Relaxed structures: amorphous Y47Zr36Hf17 oxide

A learned potential made each cell by melting and quenching, and DFT then relaxed it at 0 K.

A cell of the glass, with its volume free (Hf6O62Y16Zr13), relaxed in r2SCAN+rVV10:
97
Lattice="10.8493 0 0 0 10.8493 0 0 0 10.8493" pbc="T T T"
O 3.635 8.097 0.045
Zr 7.388 9.227 0.707
Y 2.238 6.434 0.79
Zr 10.427 8.536 0.788
Hf 8.225 3.258 1.046
O 5.643 10.089 1.053
Zr 1.654 0.481 1.152
O 6.342 2.354 1.259
O 8.897 10.404 1.336
Y 4.165 3.802 1.414
O 8.564 7.512 1.456
O 10.092 4.033 1.638
O 0.139 6.647 1.558
O 1.955 4.411 1.678
O 7.496 5.063 1.753
O 2.779 2.021 2.021
O 0.205 1.517 2.154
O 4.56 5.975 2.205
Y 4.287 8.691 2.172
O 0.3 9.773 2.331
Zr 9.455 5.96 2.62
O 2.757 10.21 2.597
O 8.504 2.283 2.828
Hf 1.028 3.178 2.943
O 6.294 8.12 3.043
O 2.324 7.501 3.138
Hf 9.698 0.315 3.21
Zr 6.246 6.075 3.19
Zr 6.58 1.709 3.344
O 5.033 3.254 3.528
O 5.341 0.176 3.569
Y 3.405 1.11 3.891
O 10.805 4.631 3.946
O 7.813 10.801 3.864
O 10.356 7.292 4.017
Zr 1.434 9.211 4.009
O 8.055 5.478 4.288
O 2.376 3.071 4.436
Zr 1.156 6.193 4.618
O 10.385 1.776 4.686
Hf 6.467 9.515 4.708
O 10.405 9.925 4.772
Y 9.021 3.485 4.974
O 5.312 5.776 5.009
O 4.474 9.021 5.053
O 7.119 2.314 5.22
O 2.087 10.782 5.211
Hf 4.143 3.876 5.295
O 2.747 5.347 5.637
O 1.635 8.008 5.682
O 7.694 8.277 5.67
O 4.384 1.78 5.805
Y 3.877 7.233 6.213
Y 9.878 7.943 6.188
Y 0.037 0.455 6.44
O 0.172 5.977 6.387
O 6.274 10.575 6.538
Y 7.021 5.895 6.641
Y 3.753 10.454 6.731
O 5.462 3.896 6.855
O 8.405 4.193 6.915
Zr 6.122 1.799 6.957
O 5.76 7.587 7.467
O 9.764 9.703 7.569
O 9.193 1.433 7.692
Y 1.539 4.988 7.784
O 2.991 3.312 7.907
O 8.536 7.052 7.857
Y 7.399 9.028 7.944
O 1.826 0.29 7.973
O 3.554 8.642 8.033
O 3.7 5.886 8.063
O 4.581 0.931 8.328
O 10.838 3.529 8.537
Zr 8.774 3.166 8.555
O 6.651 2.598 8.818
Zr 4.807 4.179 8.876
O 6.381 5.503 8.946
Hf 2.722 1.73 9.104
Zr 4.768 7.158 9.356
Y 2.159 9.321 9.508
Y 9.461 0.083 9.592
O 7.26 10.533 9.731
Y 8.169 6.513 9.925
O 1.381 5.238 9.952
O 9.036 8.684 10.116
O 8.982 4.534 10.221
O 6.487 7.933 10.151
O 4.198 2.753 10.276
Y 5.54 0.904 10.42
O 0.967 7.822 10.383
O 3.169 0.196 10.545
O 1.328 2.127 10.526
O 9.138 2.102 10.492
O 4.249 5.392 10.507
Zr 0.229 3.823 10.595
O 0.459 10.334 10.632

A cell of the glass, with its volume free (Hf6O65Y18Zr13), relaxed in r2SCAN+rVV10:
102
Lattice="11.0532 0 0 0 11.0532 0 0 0 11.0532" pbc="T T T"
O 8.982 10.952 0.009
O 0.021 2.8 0.081
O 5.52 8.746 0.08
O 0.624 0.369 0.199
Zr 6.303 4.729 0.29
O 2.36 3.825 0.547
O 9.868 5.374 0.473
O 7.075 6.599 0.978
O 9.268 8.136 1.142
Y 7.421 9.388 1.13
O 6.327 0.284 1.206
Hf 9.426 3.374 1.23
Zr 1.692 1.888 1.291
O 0.874 8.797 1.327
Hf 4.202 9.439 1.401
Y 3.01 5.758 1.47
O 7.403 3.336 1.591
Y 10.423 10.282 1.768
O 5.197 5.09 2.015
O 3.468 7.76 2.015
O 9.613 1.616 2.177
Y 10.008 6.662 2.623
O 1.098 6.215 2.657
O 5.9 8.768 2.66
O 3.324 1.707 2.774
Y 7.481 1.302 2.893
O 10.019 4.299 2.933
O 1.054 2.925 2.984
Zr 6.312 6.739 2.979
O 1.011 0.233 3.054
O 8.415 10.339 3.063
Y 4.682 3.292 3.343
O 3.607 10.042 3.343
O 8.021 5.936 3.414
Y 1.706 8.423 3.393
O 3.019 4.752 3.592
O 10.47 8.67 3.688
Zr 0.939 4.662 4.066
Y 10.66 1.71 4.173
Hf 2.66 0.504 4.289
O 5.865 1.7 4.331
O 5.473 5.829 4.598
Y 5.635 9.886 4.645
O 7.325 8.109 4.701
O 8.548 2.201 4.79
Y 8.803 4.475 4.833
O 10.527 6.034 4.872
Zr 8.956 9.313 4.863
O 2.583 7.18 5.081
O 1.765 9.85 5.438
O 4.262 3.439 5.532
O 10.762 3.489 5.5
Hf 3.632 5.461 5.482
O 1.42 1.485 5.745
O 7.429 10.668 5.693
O 10.073 11.052 5.724
O 4.14 0.316 5.815
O 4.824 8.489 5.969
O 1.813 4.659 6.075
Hf 5.115 1.971 6.438
Y 6.504 6.858 6.395
Zr 8.411 1.096 6.602
Zr 2.933 8.54 6.643
O 9.707 8.495 6.666
O 8.274 5.427 6.754
Y 10.737 6.534 6.999
Zr 0.717 10.98 7.009
O 6.984 2.452 7.243
Zr 0.865 3.178 7.244
O 4.611 5.85 7.183
O 9.965 2.069 7.724
O 1.678 7.222 7.674
O 7.123 8.46 7.702
O 2.107 9.902 8.012
O 4.123 2.154 8.211
O 10.677 4.604 8.284
O 1.278 1.418 8.402
Y 8.489 3.902 8.373
O 8.266 0.105 8.479
O 4.069 8.252 8.55
Zr 8.968 9.185 8.459
O 2.234 4.157 8.803
O 10.729 10.294 8.783
Y 3.283 6.245 8.88
O 5.477 10.916 9.123
Y 3.267 0.235 9.2
Zr 5.788 8.986 9.161
O 10.071 7.493 9.269
O 7.597 5.339 9.8
Zr 10.256 1.043 9.897
Zr 3.747 3.243 9.965
O 7.759 8.605 10.053
O 8.717 2.553 10.227
Y 6.96 1.107 10.289
Y 0.647 4.794 10.307
Y 1.209 8.729 10.295
O 5.754 2.965 10.406
O 4.459 5.213 10.485
O 1.874 6.596 10.606
Hf 8.7 6.863 10.685
O 3.203 1.569 10.92
O 3.043 9.824 10.868

A cell of the glass, with its volume free (Hf6O62Y16Zr13), relaxed in r2SCAN+rVV10:
97
Lattice="10.8352 0 0 0 10.8352 0 0 0 10.8352" pbc="T T T"
Hf 3.536 1.127 0.243
O 1.845 0.12 0.369
O 3.233 5.485 0.412
Zr 4.219 7.455 0.469
Y 10.484 7.837 0.697
Zr 0.063 1.11 0.938
Y 5.111 4.252 1.111
Y 9.307 4.599 1.176
O 2.441 8.159 1.228
O 3.318 2.753 1.268
O 7.238 3.498 1.432
O 8.383 8.201 1.582
O 0.004 9.788 1.729
O 7.059 0.328 1.878
Y 1.729 4.687 1.856
O 5.34 8.497 1.94
O 3.81 0.004 2.046
O 0.112 3.201 2.065
O 0.038 6.138 2.118
Hf 2.021 9.814 2.309
O 9.38 1.338 2.47
O 5.254 5.746 2.694
O 1.297 0.952 2.835
Y 8.895 9.997 2.934
Y 6.874 7.114 2.964
Zr 5.642 10.342 2.972
Y 7.515 2.428 3.226
O 5.364 1.864 3.277
O 3.291 4.217 3.3
O 8.494 5.455 3.288
Y 3.182 1.995 3.504
Zr 10.747 2.161 3.946
O 7.018 9.032 4.046
Zr 10.09 6.384 4.144
O 10.094 8.387 4.051
O 2.265 9.453 4.265
Hf 4.735 4.937 4.505
O 4.534 0.057 4.694
O 7.249 0.727 4.742
O 6.347 3.676 4.707
O 10.103 0.431 4.871
O 1.547 2.776 4.854
O 9.103 2.924 5.012
O 0.638 5.285 4.993
O 6.094 6.446 5.311
Hf 5.592 1.736 5.481
Y 0.42 9.51 5.535
O 3.394 5.717 5.746
O 4.048 3.099 5.764
O 8.914 6.637 5.899
Y 7.682 4.745 6.07
Zr 8.631 1.218 6.235
Y 7.357 8.298 6.223
Zr 3.566 9.986 6.214
Zr 1.91 4.303 6.262
O 1.848 0.118 6.571
O 2.836 8.207 6.794
O 6.96 2.293 6.924
O 8.73 10.025 6.864
O 5.375 8.966 7.073
O 4.799 0.79 7.199
O 0.238 8.224 7.243
Y 4.549 6.679 7.358
O 1.095 2.74 7.488
O 6.038 4.897 7.694
O 0.66 5.17 7.908
O 9.568 1.545 8.016
O 8.844 4.632 7.968
O 3.254 4.693 8.113
Y 4.784 3.052 8.15
Y 9.782 6.765 8.188
O 7.415 7.104 8.294
Zr 1.672 1.057 8.452
Zr 1.799 8.597 8.521
O 3.211 10.182 8.693
Zr 10.414 3.456 8.848
Hf 5.336 10.245 8.776
O 0.565 10.235 8.943
Zr 9.354 10.389 8.881
O 7.296 10.297 9.236
O 3.168 2.076 9.322
O 3.306 7.201 9.253
Zr 7.284 4.985 9.384
Hf 2.032 5.531 9.496
O 0.801 7.193 9.701
O 9.394 8.551 9.681
O 0.498 1.989 9.993
O 5.965 3.469 9.959
O 5.207 8.736 10.078
O 8.751 3.368 10.172
O 5.336 0.829 10.269
Y 7.351 8.087 10.379
O 0.574 4.554 10.531
O 8.767 6.101 10.485
O 9.264 0.464 10.74
Y 7.368 1.626 10.784
O 5.979 6.172 10.818

A cell of the glass, with its volume free (Hf6O65Y18Zr13), relaxed in r2SCAN+rVV10:
102
Lattice="11.1741 0 0 0 11.1741 0 0 0 11.1741" pbc="T T T"
O 11.026 6.995 0.228
O 7.111 2.534 0.272
Zr 9.792 8.806 0.371
O 8.25 7.554 0.475
O 1.811 2.654 0.885
Y 10.801 2.561 1.009
Hf 3.162 4.071 1.024
Y 2.344 0.394 1.094
Zr 7.545 0.718 1.128
O 8.815 10.407 1.159
Y 9.324 5.728 1.268
O 0.222 0.473 1.355
Zr 6.314 4.099 1.422
Y 1.626 7.445 1.572
O 2.37 9.444 1.557
Y 5.639 7.364 1.663
O 4.698 2.586 1.781
O 4.718 5.304 1.858
O 10.734 8.896 2.135
O 9.052 1.597 2.295
O 7.271 5.8 2.274
O 2.132 5.172 2.458
O 10.2 3.973 2.679
O 3.745 7.518 2.652
O 6.413 0.402 2.815
Zr 10.268 10.988 2.859
O 3.049 0.571 3.175
O 7.066 3.356 3.263
O 9.599 6.513 3.441
O 6.685 8.219 3.423
Zr 4.701 1.533 3.488
O 1.277 7.398 3.762
Y 2.781 9.326 3.771
Hf 3.691 5.81 3.864
Y 0.394 5.224 4.024
O 8.871 9.946 3.974
Hf 9.088 2.798 4.059
Hf 7.659 6.596 4.119
O 0.621 10.238 4.149
O 4.228 3.618 4.173
Zr 6.844 10.066 4.191
O 10.253 1.252 4.482
O 5.695 5.822 4.453
Y 10.529 8.357 4.452
O 4.75 10.149 4.519
Hf 6.152 3.827 5.174
O 2.284 5.194 5.288
O 3.773 7.381 5.303
O 10.104 4.17 5.418
O 5.275 1.834 5.505
O 1.273 2.579 5.59
O 7.808 2.626 5.641
O 8.571 7.745 5.674
O 7.63 5.328 5.802
Y 0.625 0.382 5.898
O 11.084 6.589 5.916
O 6.992 10.38 6.115
Y 3.311 2.952 6.264
O 2.086 9.035 6.402
Zr 2.039 6.922 6.495
O 4.974 4.393 6.732
Y 4.246 9.956 6.658
O 2.781 0.619 6.768
Zr 9.328 5.97 6.752
Y 5.397 6.641 6.778
Zr 0.135 3.433 6.973
Y 6.926 1.213 7.087
O 10.649 10.048 7.187
Y 8.442 9.262 7.499
O 10.744 1.684 7.604
O 5.658 8.645 7.734
O 3.469 6.542 7.801
O 1.658 4.214 8.022
O 9.95 4.596 8.194
O 8.427 0.163 8.256
O 8.621 7.021 8.336
O 0.886 7.15 8.334
O 5.257 0.269 8.358
Y 1.135 9.236 8.514
O 3.893 2.569 8.593
O 6.818 2.643 8.744
Zr 3.008 0.706 8.831
O 5.96 5.886 8.813
O 3.378 9.797 8.908
Y 3.988 4.793 8.991
Zr 10.189 0.395 9.108
O 1.151 0.289 9.391
O 7.462 9.072 9.498
Hf 5.538 9.69 9.572
Y 8.519 3.563 9.747
Y 0.541 5.509 9.69
Zr 7.189 7.018 9.848
O 10.441 9.617 9.835
Zr 5.479 1.95 10.084
O 9.55 1.698 10.487
O 3.796 0.848 10.692
O 2.496 5.313 10.748
O 6.284 0.058 10.847
O 4.846 3.83 10.832
O 5.456 8.014 10.779
O 10.272 4.341 10.98
O 7.539 5.119 11.005

A cell of the glass, with its volume free (Hf6O62Y16Zr13), relaxed in r2SCAN+rVV10:
97
Lattice="10.9749 0 0 0 10.9749 0 0 0 10.9749" pbc="T T T"
O 2.374 3.074 0.029
O 0.248 4.861 0.111
O 6.053 10.54 0.288
O 7.932 8.725 0.402
Zr 5.84 8.432 0.63
O 7.59 4.752 0.66
Y 2.315 5.245 0.727
O 5.469 2.922 0.768
Zr 2.4 8.982 0.839
Zr 3.786 1.8 1.128
Hf 9.382 5.464 1.08
O 0.555 9.913 1.139
Zr 7.933 10.588 1.294
O 10.884 1.672 1.38
Hf 5.74 4.806 1.483
O 7.831 1.708 1.593
O 3.054 10.889 1.669
O 6.07 6.842 2.027
O 4.231 8.667 1.977
O 3.805 4.885 2.375
O 9.638 4.016 2.527
O 9.16 6.762 2.582
O 2.415 2.258 2.703
O 6.643 9.445 2.673
O 5.049 1.197 2.816
Hf 9.38 2.058 2.847
O 1.228 5.109 2.756
O 1.973 7.943 2.798
O 9.29 10.84 2.772
Y 1.093 0.39 2.872
Y 3.992 6.886 3.225
Zr 4.643 10.309 3.203
O 6.259 4.53 3.378
Zr 7.467 7.42 3.703
Zr 2.505 3.898 3.862
Y 6.15 2.586 4.132
Y 10.498 5.414 4.097
O 10.79 1.51 4.337
O 2.591 10.213 4.251
O 8.151 1.856 4.381
O 5.63 7.183 4.736
Hf 1.414 8.496 4.655
O 3.091 5.868 4.947
O 10.762 9.465 4.918
O 4.155 3.324 4.97
O 8.375 5.948 4.982
Y 8.911 10.825 5.01
O 7.871 8.787 5.18
O 5.07 10.181 5.151
O 0.987 4.012 5.287
O 0.467 6.841 5.493
Y 4.987 5.213 5.845
O 6.71 3.745 6.106
Y 3.215 10.735 6.38
Y 0.032 2.274 6.484
Y 6.021 8.668 6.474
O 1.943 8.803 6.654
O 7.234 0.917 6.756
Hf 8.057 5.194 6.766
Y 1.851 5.485 6.795
O 1.919 1.417 6.912
O 9.81 0.414 7.017
Y 10.687 8.284 7.139
O 9.692 4.115 7.213
O 6.463 6.392 7.315
Zr 6.07 2.41 7.602
O 4.52 1.074 7.733
O 9.204 6.646 7.739
O 3.808 6.276 7.752
O 4.356 9.422 7.822
O 4.428 3.787 7.899
O 0.842 6.723 8.31
Zr 8.318 0.109 8.366
O 1.148 3.96 8.414
O 7.011 9.553 8.355
Y 2.8 2.347 8.686
O 6.884 4.055 8.791
Y 2.852 8.033 8.787
Zr 10.449 5.198 8.936
O 9.759 9.389 8.869
Zr 5.32 5.46 9.007
O 6.708 1.287 9.231
Y 8.129 7.812 9.379
Zr 5.081 10.693 9.371
O 0.701 1.273 9.562
O 1.606 9.543 9.748
O 9.569 3.411 9.964
O 6.13 7.156 9.99
O 3.79 0.999 10.218
O 9.448 6.398 10.299
Zr 10.952 10.504 10.27
O 8.928 0.376 10.425
O 4.17 9.079 10.407
Y 7.579 2.719 10.656
Hf 0.333 2.776 10.816
O 4.467 5.255 10.782
O 2.352 7.214 10.91

A cell of the glass, with its volume free (Hf6O65Y18Zr13), relaxed in r2SCAN+rVV10:
102
Lattice="11.0169 0 0 0 11.0169 0 0 0 11.0169" pbc="T T T"
O 1.536 1.514 0.22
O 4.541 2.277 0.175
Zr 7.716 6.552 0.536
Y 6.802 9.806 0.598
O 3.664 5.268 0.705
O 9.57 7.681 0.772
Y 10.923 0.141 0.922
Y 0.264 6.193 1.187
Y 3.229 0.516 1.255
Y 6.248 3.478 1.391
O 9.475 4.793 1.445
O 1.759 9.991 1.665
O 10.26 2.178 1.838
O 1.318 4.265 1.75
O 4.948 10.349 2.002
O 7.316 8.187 2.061
O 7.286 0.417 2.169
O 6.963 5.572 2.236
O 4.332 7.332 2.5
Zr 3.437 5.563 2.727
O 9.826 10.568 2.747
O 4.546 3.706 2.762
O 1.75 6.752 2.754
O 2.289 1.753 3.005
O 7.839 3.113 3.008
Hf 0.679 3.009 3.117
Y 9.226 8.541 3.145
Hf 8.815 1.326 3.166
O 10.066 6.537 3.194
Y 2.781 8.779 3.189
Zr 8.679 4.971 3.336
Hf 6.053 10.693 3.709
Y 6.018 7.471 3.881
O 2.202 4.253 4.149
Zr 3.67 2.736 4.26
O 10.372 4.151 4.297
O 7.522 9.295 4.447
O 4.675 9.309 4.473
O 4.944 1.102 4.592
O 10.5 1.706 4.566
O 4.621 5.868 4.704
O 7.585 0.897 4.758
Y 0.674 5.912 4.863
O 7.721 6.119 4.934
O 1.794 10.315 4.982
O 2.031 7.773 5.112
O 10.253 7.884 5.449
O 2.468 1.982 5.801
O 4.889 3.447 5.849
Hf 0.769 0.893 5.87
Zr 6.099 5.194 6.147
Y 3.781 10.74 6.145
O 7.432 3.534 6.192
Zr 8.247 10.36 6.15
O 10.312 10.447 6.201
Zr 0.79 8.966 6.27
Zr 6.308 1.794 6.493
Y 3.504 7.095 6.548
Y 9.581 3.234 6.601
O 5.73 7.226 6.593
O 6.188 10.642 6.614
O 2.053 5.347 6.695
O 10.29 5.392 6.755
Zr 8.885 6.943 6.786
O 8.31 1.113 7.214
O 4.459 1.377 7.437
Y 3.197 3.587 7.382
O 8.056 8.795 7.379
O 0.281 2.06 7.475
O 3.892 9.115 7.502
O 1.621 10.721 7.545
O 7.588 5.702 7.67
O 1.58 7.82 7.723
O 5.148 4.883 8.1
Y 5.976 8.808 8.236
O 9.992 7.476 8.423
Y 0.698 5.901 8.543
O 6.39 2.377 8.632
O 9.034 3.32 8.731
Zr 1.079 1.047 9.148
O 2.714 2.296 9.068
Zr 7.254 4.27 9.057
O 2.757 5.008 9.218
Y 8.212 1.097 9.424
Hf 4.707 1.238 9.442
Y 2.461 9 9.381
O 4.275 7.713 9.592
O 6.196 10.842 9.698
Zr 4.432 5.828 9.931
O 0.479 10.125 9.906
O 10.301 1.578 10.117
Zr 10.105 8.596 10.058
O 3.387 10.864 10.077
O 8.691 5.341 10.185
O 0.369 4.508 10.302
O 6.998 7.937 10.292
O 0.858 7.466 10.385
O 6.207 5.085 10.701
O 8.903 10.235 10.705
Hf 9.704 3.534 10.837
O 7.768 2.753 10.931
Y 2.368 3.575 10.947
